Relaxed crystal structures

Ti2Ru3Ge (P-3m1), relaxed in r2SCAN:
{"group": "P-3m1", "cell": {"a": 4.285, "c": 5.279}, "sites": [["Ge", "1a", 0, 0, 0], ["Ti", "2d", "1/3", "2/3", 0.6765], ["Ru", "1b", 0, 0, 0.5], ["Ru", "2d", "1/3", "2/3", 0.1719]]}

Ti2Al3Ge (Amm2), relaxed in r2SCAN:
{"group": "Amm2", "cell": {"a": 3.736, "b": 3.827, "c": 13.306}, "sites": [["Ti", "2a", 0, 0, 0.088], ["Ti", "2b", 0.5, 0, 0.9135], ["Ge", "2a", 0, 0, 0.4375], ["Al", "2b", 0.5, 0, 0.5833], ["Al", "2a", 0, 0, 0.7478], ["Al", "2b", 0.5, 0, 0.2489]]}

TiAlGe (Cmmm), relaxed in r2SCAN:
{"group": "Cmmm", "cell": {"a": 13.011, "b": 3.786, "c": 3.842}, "sites": [["Ti", "4g", 0.3473, 0, 0], ["Ge", "4h", 0.1698, 0, 0.5], ["Al", "2a", 0, 0, 0], ["Al", "2c", 0.5, 0, 0.5]]}

TiZnGe (P4/nmm), relaxed in r2SCAN:
{"group": "P4/nmm", "origin": 2, "cell": {"a": 3.656, "c": 6.931}, "sites": [["Zn", "2a", 0.75, 0.25, 0], ["Ti", "2c", 0.25, 0.25, 0.3398], ["Ge", "2c", 0.25, 0.25, 0.7139]]}
